Relaxed structures from a DFT study of In on Ga's site at the threading screw (c-type) dislocation in GaN (P63mc)

They can include metastable forms and reference structures, such as a clean host or a free molecule. Learned potentials proposed many of the starting structures, and made any amorphous part.

The defect in the dipole's cell (Ga335InN336, charge +2, net moment 2 μB), relaxed in r2SCAN:
672
Lattice="17.5781 -19.2567 2.5678 20.6375 19.2567 -2.5087 0 0 10.3674" pbc="T T T"
N 15.39 13.279 -1.383
N 16.973 10.527 -1.338
N 23.314 10.563 -1.304
N 24.895 13.33 -1.291
N 20.141 10.551 -1.243
N 18.548 13.312 -1.183
N 21.722 13.324 -1.157
N 23.291 16.093 -0.984
Ga 13.754 8.694 -0.919
Ga 26.521 8.732 -0.889
N 20.118 16.085 -0.938
Ga 15.353 11.436 -0.797
Ga 15.352 5.951 -0.661
Ga 24.92 5.991 -0.68
Ga 16.948 8.697 -0.685
Ga 23.329 8.729 -0.669
Ga 24.924 11.476 -0.732
Ga 20.138 8.717 -0.6
Ga 18.539 11.457 -0.616
Ga 21.731 11.47 -0.596
Ga 16.937 14.204 -0.565
Ga 18.546 5.962 -0.514
Ga 21.733 5.98 -0.517
Ga 20.128 14.211 -0.454
Ga 23.319 14.22 -0.505
Ga 23.32 3.247 -0.352
Ga 16.959 3.214 -0.333
Ga 20.144 3.225 -0.286
N 4.247 3.237 -0.241
Ga 18.524 16.955 -0.226
Ga 21.703 16.964 -0.216
Ga 12.196 0.482 0.021
Ga 15.384 0.47 -0.017
Ga 18.564 0.471 -0.006
Ga 21.73 0.484 0.001
Ga 24.863 0.519 -0.022
N 32.809 3.214 0.022
N 7.49 3.224 0.072
N 9.239 0.416 0.219
Ga 2.628 2.287 0.241
Ga 23.353 -2.266 0.37
Ga 5.817 2.286 0.371
Ga 34.461 2.261 0.401
Ga 13.821 -2.282 0.466
N 9.052 5.944 0.507
N 31.234 5.971 0.481
Ga 26.496 -2.26 0.588
Ga 31.257 2.264 0.676
N 29.581 3.222 0.664
N 10.62 8.699 0.693
N 29.658 8.734 0.735
Ga 24.965 -5.033 0.768
N 8.942 -3.146 0.776
N 10.735 3.21 0.831
N 7.428 -5.924 0.917
Ga 12.242 -5.027 0.895
Ga 10.631 -2.267 0.933
Ga 9.04 2.394 0.889
Ga 7.39 5.034 0.879
Ga 32.877 5.028 0.861
N 28.065 5.973 0.933
N 12.223 5.941 0.972
N 13.794 8.693 1.037
Ga 10.651 -7.771 1.136
Ga 26.556 -7.808 1.072
Ga 8.985 7.778 1.149
N 26.486 8.735 1.066
Ga 28.118 -5.045 1.169
N 31.461 -3.227 1.156
N 15.393 11.436 1.156
N 24.899 11.498 1.223
N 5.812 -3.164 1.321
N 26.477 3.202 1.336
Ga 29.717 5.045 1.32
N 15.374 5.917 1.295
N 24.898 5.966 1.274
N 16.967 8.684 1.269
N 23.312 8.725 1.284
N 18.554 11.465 1.337
Ga 29.738 -7.803 1.44
Ga 9.06 -4.993 1.359
In 29.658 -2.137 1.425
N 13.799 3.135 1.437
Ga 10.584 5.034 1.4
N 18.554 5.931 1.441
N 21.729 5.95 1.438
N 20.139 8.707 1.354
N 21.725 11.482 1.357
N 16.976 14.228 1.39
N 23.308 14.253 1.449
Ga 7.477 -7.771 1.496
N 34.53 -3.168 1.535
Ga 12.166 7.787 1.536
Ga 28.115 7.814 1.545
N 20.137 14.239 1.5
N 16.972 3.164 1.623
N 23.327 3.189 1.605
Ga 13.759 10.531 1.646
Ga 31.338 -5.07 1.693
N 7.163 -0.377 1.683
N 28.185 0.456 1.746
N 20.153 3.179 1.67
Ga 26.521 10.569 1.715
N 18.549 16.997 1.726
N 21.713 17.003 1.738
Ga 5.873 -5.035 1.786
N 4.163 -0.392 1.82
Ga 28.112 2.375 1.842
Ga 26.521 5.082 1.813
Ga 15.351 7.78 1.837
Ga 24.927 7.82 1.846
Ga 15.376 13.248 1.846
Ga 7.391 -2.262 1.898
N 1.018 -0.409 1.864
N 32.848 -0.37 1.903
N 36.058 -0.41 1.937
N 15.405 0.394 1.938
N 18.584 0.417 1.95
N 24.952 0.429 1.94
Ga 13.756 5.029 1.867
Ga 16.955 10.522 1.893
Ga 23.332 10.562 1.926
Ga 24.925 13.316 1.938
N 12.233 0.289 1.968
N 21.767 0.426 1.959
Ga 18.548 7.789 1.994
Ga 21.738 7.807 1.998
Ga 20.141 10.546 1.988
Ga 18.544 13.285 2.046
Ga 12.23 2.226 2.057
Ga 16.954 5.041 2.092
Ga 23.334 5.067 2.078
Ga 21.732 13.301 2.072
Ga 4.243 -2.283 2.196
N 20.206 -2.326 2.249
Ga 32.917 -2.304 2.176
N 29.436 -0.133 2.201
N 2.619 2.349 2.197
Ga 20.146 5.051 2.156
Ga 23.318 16.054 2.243
N 15.394 -16.031 2.316
N 18.608 -16.024 2.258
N 17.013 -2.337 2.266
N 23.411 -2.32 2.33
Ga 8.799 0.346 2.318
Ga 15.385 2.288 2.311
Ga 24.928 2.329 2.275
N 5.805 2.371 2.32
Ga 20.129 16.041 2.29
N 13.832 -2.362 2.417
Ga 18.565 2.299 2.388
Ga 21.747 2.31 2.385
N 34.445 2.343 2.361
N 17.002 -13.29 2.505
N 20.213 -13.287 2.512
N 18.613 -5.072 2.473
N 21.813 -5.064 2.521
N 18.61 -10.55 2.602
N 17.011 -7.813 2.622
N 20.214 -7.809 2.608
N 15.418 -5.08 2.572
N 26.655 -2.316 2.574
Ga 2.595 0.461 2.599
Ga 5.712 0.468 2.602
N 13.792 -13.29 2.659
N 23.427 -13.295 2.693
N 15.405 -10.552 2.681
N 21.817 -10.549 2.68
N 23.416 -7.802 2.746
N 25.014 -5.047 2.725
Ga 13.844 -0.464 2.739
Ga 17.004 -0.455 2.688
Ga 20.177 -0.447 2.69
Ga 23.354 -0.432 2.715
Ga 26.535 -0.412 2.717
Ga 34.479 0.443 2.707
Ga 37.652 0.453 2.678
Ga 31.376 0.591 2.735
N 31.247 2.457 2.669
Ga 17.015 -16.975 2.811
N 13.813 -7.815 2.787
N 12.232 -5.092 2.847
N 7.423 5.053 2.833
N 32.855 5.092 2.816
N 25.017 -10.556 2.913
N 12.202 -10.536 2.908
N 10.681 -2.424 2.889
N 8.963 2.26 2.853
N 26.605 -7.801 3.028
Ga 18.614 -3.204 2.965
Ga 21.799 -3.193 3.001
Ga 4.198 3.211 2.985
Ga 15.42 -14.226 3.132
Ga 18.607 -14.221 3.064
N 10.611 -7.771 3.093
N 28.208 -5.051 3.135
Ga 15.445 -3.212 3.052
Ga 10.716 -0.542 3.09
N 9.032 7.762 3.107
Ga 21.791 -14.22 3.152
Ga 17.018 -11.471 3.236
Ga 20.202 -11.466 3.238
Ga 18.615 -8.714 3.249
Ga 17.028 -5.962 3.193
Ga 20.208 -5.954 3.171
Ga 25.005 -3.166 3.17
Ga 32.899 3.222 3.246
Ga 15.433 -8.72 3.335
Ga 21.798 -8.709 3.315
Ga 23.391 -5.944 3.298
N 9.01 -4.996 3.318
Ga 12.308 -3.247 3.349
Ga 7.372 3.178 3.282
N 29.639 5.05 3.28
Ga 13.831 -11.466 3.388
Ga 23.383 -11.469 3.401
N 29.787 -7.803 3.398
Ga 13.856 -5.976 3.372
N 10.628 4.971 3.359
Ga 24.974 -8.714 3.531
N 7.434 -7.754 3.453
N 12.207 7.75 3.493
N 28.07 7.803 3.501
Ga 12.242 -8.703 3.565
Ga 26.558 -5.955 3.593
N 31.419 -5.085 3.644
N 29.945 -2.43 3.595
N 13.795 10.522 3.601
Ga 10.655 -11.458 3.682
Ga 10.657 -5.938 3.718
N 5.844 -4.983 3.744
Ga 28.209 -3.241 3.733
Ga 8.977 5.926 3.731
Ga 31.299 5.961 3.708
N 26.488 10.568 3.67
N 27.984 2.292 3.807
N 13.799 4.985 3.823
N 26.468 5.052 3.769
N 15.381 7.76 3.792
N 24.898 7.807 3.8
N 16.972 10.53 3.845
N 15.388 13.292 3.797
Ga 9.065 -8.692 3.899
Ga 28.151 -8.718 3.864
N 7.43 -2.182 3.856
Ga 29.666 3.241 3.896
N 18.558 7.776 3.946
Ga 10.574 8.694 3.92
N 20.141 10.551 3.941
N 23.314 10.564 3.88
N 24.895 13.33 3.893
Ga 29.756 -5.979 4.03
Ga 9.076 -3.181 3.976
N 12.241 2.179 4.002
Ga 10.568 3.147 4.004
N 16.971 5.009 4.046
N 23.311 5.039 4.032
N 21.728 7.794 3.951
Ga 29.705 8.726 3.962
N 18.548 13.312 4.001
N 21.722 13.325 4.026
Ga 7.475 -5.935 4.145
N 32.992 -2.259 4.127
N 20.145 5.025 4.109
N 4.255 -2.235 4.151
Ga 29.772 -0.678 4.202
N 24.888 2.287 4.228
Ga 12.16 5.935 4.199
Ga 28.11 5.987 4.162
N 20.117 16.084 4.246
N 23.292 16.093 4.199
N 15.386 2.246 4.264
N 18.563 2.263 4.342
N 21.735 2.274 4.339
Ga 13.755 8.694 4.265
Ga 26.521 8.734 4.295
Ga 31.414 -3.316 4.431
Ga 15.352 11.442 4.385
Ga 5.887 -3.187 4.544
N 5.866 0.521 4.539
Ga 15.351 5.949 4.522
Ga 24.92 5.996 4.506
Ga 16.947 8.698 4.499
Ga 23.329 8.73 4.515
Ga 24.924 11.477 4.452
N 16.98 -0.49 4.643
N 20.166 -0.482 4.645
N 2.646 0.499 4.552
N 37.667 0.492 4.632
Ga 26.5 3.281 4.573
Ga 20.138 8.716 4.584
Ga 18.539 11.457 4.568
Ga 21.731 11.47 4.588
Ga 16.939 14.203 4.622
N 13.778 -0.507 4.697
N 23.334 -0.477 4.67
N 26.461 -0.456 4.684
N 31.287 0.435 4.698
N 34.479 0.485 4.661
Ga 13.755 3.205 4.655
Ga 18.546 5.962 4.67
Ga 21.734 5.979 4.667
Ga 20.128 14.211 4.73
Ga 23.319 14.22 4.678
N 17.005 -16.918 4.768
Ga 34.533 -3.233 4.76
Ga 16.96 3.213 4.85
Ga 23.325 3.246 4.833
N 18.601 -3.227 4.92
Ga 7.508 -0.44 4.911
Ga 27.979 0.629 4.912
N 4.253 3.232 4.942
Ga 20.147 3.224 4.898
N 18.606 -14.177 5.018
N 15.394 -3.231 5.009
N 21.809 -3.222 4.957
Ga 4.253 -0.457 5.049
Ga 18.521 16.954 4.957
Ga 21.703 16.963 4.968
N 15.407 -14.18 5.087
N 21.803 -14.172 5.105
N 17.007 -5.966 5.147
N 20.214 -5.965 5.125
N 25.029 -3.21 5.132
Ga 1.053 -0.463 5.091
Ga 32.894 -0.508 5.113
N 10.497 -0.43 5.078
N 17.008 -11.443 5.189
N 20.21 -11.44 5.191
N 18.611 -8.704 5.202
Ga 36.082 -0.475 5.161
Ga 12.214 0.475 5.182
Ga 15.392 0.469 5.163
Ga 18.573 0.47 5.177
Ga 21.745 0.483 5.186
Ga 24.893 0.518 5.157
N 32.82 3.222 5.207
N 13.808 -11.437 5.342
N 15.407 -8.703 5.289
N 21.817 -8.706 5.269
N 13.799 -5.964 5.329
N 23.423 -5.963 5.255
N 12.179 -3.216 5.311
N 7.498 3.22 5.256
N 23.412 -11.455 5.355
Ga 2.631 2.285 5.425
Ga 15.423 -16.057 5.542
Ga 18.602 -16.05 5.486
N 12.201 -8.698 5.522
N 25.016 -8.723 5.487
N 26.62 -5.967 5.549
Ga 17.011 -2.284 5.494
Ga 20.196 -2.28 5.476
N 9.305 0.319 5.462
N 10.61 -11.454 5.639
Ga 13.833 -2.284 5.65
Ga 23.383 -2.267 5.551
Ga 5.826 2.279 5.551
Ga 34.466 2.264 5.588
Ga 17.015 -13.3 5.734
Ga 20.194 -13.296 5.741
N 10.592 -5.935 5.678
Ga 18.613 -5.036 5.703
N 28.252 -3.187 5.69
N 9.051 5.944 5.69
N 31.235 5.972 5.666
Ga 18.609 -10.544 5.833
N 28.201 -8.734 5.821
Ga 20.206 -7.789 5.838
Ga 15.429 -5.039 5.802
Ga 21.798 -5.031 5.75
Ga 26.568 -2.254 5.802
N 29.596 3.222 5.846
Ga 13.842 -13.29 5.886
Ga 23.375 -13.304 5.921
Ga 15.429 -10.543 5.911
Ga 21.794 -10.544 5.909
N 9.021 -8.695 5.855
Ga 17.021 -7.791 5.852
Ga 31.271 2.288 5.883
N 10.619 8.695 5.876
N 29.658 8.735 5.919
Ga 13.837 -7.791 6.018
Ga 23.39 -7.789 5.975
N 29.801 -5.966 5.985
Ga 24.981 -5.024 5.953
N 8.957 -3.15 5.957
N 10.731 3.211 6.003
Ga 32.88 5.034 6.046
Ga 24.977 -10.558 6.14
Ga 12.244 -10.539 6.136
N 7.431 -5.923 6.102
Ga 12.249 -5.033 6.079
Ga 10.652 -2.271 6.087
Ga 9.048 2.394 6.063
Ga 7.392 5.032 6.063
N 28.068 5.969 6.117
N 12.222 5.94 6.156
N 13.795 8.69 6.22
Ga 10.653 -7.771 6.32
Ga 26.566 -7.796 6.255
Ga 8.984 7.777 6.332
N 26.488 8.735 6.25
N 15.395 11.431 6.338
Ga 28.151 -5.037 6.36
N 31.397 -3.182 6.364
N 24.9 11.499 6.406
Ga 9.066 -4.993 6.541
N 5.814 -3.164 6.503
N 26.511 3.169 6.529
Ga 29.717 5.04 6.507
N 15.376 5.918 6.478
N 24.908 5.955 6.46
N 16.969 8.682 6.452
N 20.141 8.706 6.537
N 23.316 8.722 6.469
N 18.555 11.464 6.521
N 21.727 11.481 6.541
Ga 29.742 -7.803 6.627
N 13.802 3.14 6.615
Ga 10.582 5.033 6.577
N 18.556 5.93 6.624
N 21.734 5.947 6.621
N 16.975 14.225 6.576
N 23.308 14.253 6.633
Ga 7.478 -7.77 6.68
N 34.525 -3.173 6.716
Ga 12.165 7.785 6.718
Ga 28.116 7.811 6.729
N 20.137 14.237 6.683
Ga 29.748 -2.256 6.751
N 16.974 3.164 6.806
N 23.338 3.182 6.789
Ga 13.76 10.527 6.829
Ga 31.336 -5.061 6.875
N 7.174 -0.379 6.872
N 28.283 0.354 6.875
N 20.157 3.177 6.854
Ga 26.523 10.569 6.898
N 18.546 16.995 6.909
N 21.711 17.003 6.921
Ga 5.874 -5.036 6.97
N 1.022 -0.41 7.046
N 4.166 -0.394 6.999
Ga 28.147 2.308 7.044
Ga 13.758 5.033 7.05
Ga 26.534 5.063 7.001
Ga 15.352 7.78 7.021
Ga 24.932 7.814 7.029
Ga 15.377 13.239 7.033
Ga 7.398 -2.275 7.077
N 32.878 -0.378 7.076
N 36.064 -0.411 7.119
N 12.244 0.318 7.145
N 15.408 0.399 7.12
N 18.587 0.418 7.133
N 21.776 0.424 7.142
N 24.984 0.41 7.119
Ga 16.957 10.519 7.076
Ga 23.334 10.56 7.109
Ga 24.926 13.318 7.122
N 29.55 -0.303 7.239
Ga 12.226 2.251 7.233
Ga 18.549 7.788 7.177
Ga 21.74 7.805 7.181
Ga 20.142 10.545 7.172
Ga 18.545 13.284 7.23
Ga 16.955 5.041 7.276
Ga 20.149 5.05 7.34
Ga 23.339 5.061 7.262
Ga 21.733 13.3 7.256
N 18.612 -16.025 7.442
Ga 4.244 -2.284 7.381
N 17.011 -2.335 7.449
N 20.204 -2.327 7.431
Ga 32.918 -2.301 7.356
N 2.622 2.347 7.38
Ga 23.317 16.054 7.427
N 15.398 -16.029 7.5
N 23.406 -2.326 7.508
Ga 8.78 0.358 7.492
Ga 15.386 2.292 7.493
Ga 24.939 2.313 7.458
N 34.445 2.339 7.546
N 5.811 2.369 7.5
Ga 20.127 16.04 7.473
N 13.829 -2.35 7.603
Ga 18.567 2.299 7.571
Ga 21.752 2.308 7.57
N 17.003 -13.29 7.689
N 20.214 -13.289 7.696
N 18.611 -5.071 7.657
N 21.81 -5.066 7.705
N 13.795 -13.286 7.843
N 18.609 -10.55 7.786
N 17.01 -7.811 7.805
N 20.212 -7.81 7.791
N 15.414 -5.075 7.756
N 26.629 -2.342 7.77
Ga 2.597 0.459 7.783
Ga 5.704 0.468 7.786
N 23.427 -13.299 7.878
N 21.816 -10.552 7.863
N 15.404 -10.548 7.865
N 23.412 -7.807 7.929
N 25.008 -5.059 7.907
Ga 13.855 -0.454 7.926
Ga 17.006 -0.453 7.872
Ga 20.18 -0.447 7.874
Ga 23.364 -0.438 7.898
Ga 26.557 -0.436 7.934
Ga 34.488 0.44 7.894
Ga 31.387 0.537 7.907
Ga 37.655 0.452 7.862
N 31.239 2.412 7.858
Ga 17.017 -16.974 7.996
N 13.81 -7.808 7.972
N 12.223 -5.074 8.033
N 8.98 2.225 8.033
N 7.433 5.035 8.017
N 32.85 5.079 8.001
N 25.014 -10.561 8.096
N 12.202 -10.533 8.093
Ga 18.612 -3.203 8.149
N 10.666 -2.362 8.057
Ga 18.608 -14.222 8.248
N 26.598 -7.816 8.209
Ga 15.441 -3.208 8.237
Ga 21.793 -3.195 8.184
Ga 4.201 3.208 8.169
Ga 15.421 -14.225 8.316
Ga 21.792 -14.225 8.335
N 10.609 -7.765 8.277
N 28.197 -5.101 8.305
Ga 10.807 -0.499 8.263
N 9.031 7.757 8.291
Ga 17.017 -11.47 8.42
Ga 20.201 -11.468 8.421
Ga 18.613 -8.713 8.433
Ga 17.025 -5.96 8.376
Ga 20.205 -5.955 8.355
Ga 24.977 -3.181 8.356
Ga 32.886 3.205 8.429
Ga 15.43 -8.716 8.519
Ga 21.795 -8.712 8.499
Ga 23.385 -5.951 8.482
N 9.011 -4.977 8.503
Ga 12.295 -3.227 8.525
Ga 7.375 3.162 8.475
N 10.63 4.968 8.54
N 29.636 5.034 8.467
Ga 13.832 -11.463 8.572
Ga 23.382 -11.473 8.584
N 29.787 -7.812 8.584
N 7.435 -7.749 8.637
Ga 13.85 -5.967 8.556
Ga 12.24 -8.7 8.75
Ga 24.969 -8.722 8.714
N 29.915 -2.514 8.696
N 12.206 7.749 8.676
N 28.07 7.798 8.685
Ga 26.548 -5.974 8.778
N 31.42 -5.11 8.821
Ga 28.15 -3.275 8.844
N 13.792 10.522 8.785
Ga 10.654 -11.457 8.867
Ga 10.653 -5.931 8.904
N 5.845 -4.975 8.928
Ga 8.98 5.922 8.916
Ga 31.295 5.953 8.891
N 26.488 10.566 8.853
Ga 28.149 -8.723 9.047
N 7.426 -2.159 9.037
N 27.969 2.237 8.995
N 13.8 4.987 9.007
N 26.467 5.041 8.954
N 15.381 7.761 8.976
N 24.899 7.804 8.983
Ga 9.064 -8.69 9.083
Ga 29.638 3.22 9.083
N 18.558 7.775 9.13
N 21.728 7.794 9.134
Ga 10.573 8.692 9.104
Ga 29.704 8.723 9.146
Ga 29.747 -5.985 9.215
Ga 9.065 -3.161 9.169
N 12.253 2.186 9.181
Ga 10.606 3.164 9.226
N 16.971 5.01 9.229
N 23.309 5.039 9.215
Ga 7.476 -5.928 9.329
N 32.988 -2.264 9.299
N 4.252 -2.232 9.335
Ga 29.706 -0.714 9.28
N 20.144 5.025 9.292
Ga 28.107 5.98 9.346
N 15.387 2.246 9.447
N 24.874 2.281 9.407
Ga 12.163 5.937 9.384
N 18.561 2.263 9.525
N 21.729 2.274 9.522
Ga 31.417 -3.338 9.583
Ga 5.888 -3.178 9.731
N 2.639 0.5 9.735
N 5.837 0.535 9.716
Ga 26.498 3.258 9.745
N 16.971 -0.49 9.826
N 20.153 -0.483 9.827
N 23.308 -0.48 9.85
N 34.481 0.479 9.85
N 37.665 0.491 9.816
Ga 13.761 3.207 9.844
Ga 34.527 -3.233 9.945
N 13.761 -0.501 9.881
N 26.398 -0.475 9.894
N 31.281 0.391 9.865
N 17.006 -16.919 9.952
N 18.591 -3.228 10.104
N 21.788 -3.227 10.14
Ga 7.474 -0.406 10.116
Ga 28 0.514 10.125
N 18.606 -14.178 10.201
N 15.384 -3.229 10.193
Ga 4.243 -0.453 10.237
N 10.425 -0.352 10.22
N 15.405 -14.182 10.271
N 21.804 -14.175 10.289
N 17.001 -5.966 10.33
N 20.207 -5.968 10.309
N 24.969 -3.23 10.312
Ga 1.049 -0.463 10.276
Ga 32.884 -0.509 10.29
Ga 36.081 -0.478 10.346
N 17.006 -11.444 10.373
N 20.209 -11.443 10.374
N 18.608 -8.706 10.386
N 23.41 -5.973 10.438
N 23.412 -11.464 10.538
N 13.805 -11.442 10.527
N 15.403 -8.703 10.473
N 21.813 -8.712 10.453
N 13.792 -5.959 10.512
N 12.155 -3.199 10.487
Ga 15.421 -16.058 10.727
Ga 18.602 -16.051 10.67
N 12.198 -8.699 10.705
N 25.008 -8.734 10.67
N 26.595 -5.991 10.735
Ga 17.003 -2.284 10.679
Ga 20.183 -2.28 10.661
N 10.608 -11.461 10.823
N 28.101 -3.265 10.761
Ga 17.014 -13.301 10.918
Ga 20.195 -13.298 10.925
N 10.587 -5.933 10.862
Ga 18.608 -5.037 10.887
Ga 21.79 -5.034 10.933
Ga 18.608 -10.546 11.016
N 9.02 -8.697 11.038
N 28.196 -8.738 11.005
Ga 17.019 -7.791 11.036
Ga 20.203 -7.792 11.021
Ga 15.425 -5.038 10.986
Ga 13.838 -13.297 11.07
Ga 23.379 -13.314 11.104
Ga 15.426 -10.545 11.095
Ga 21.793 -10.55 11.093
Ga 13.833 -7.79 11.201
Ga 23.385 -7.795 11.159
N 29.784 -5.962 11.173
Ga 24.975 -10.565 11.325
Ga 12.241 -10.542 11.32
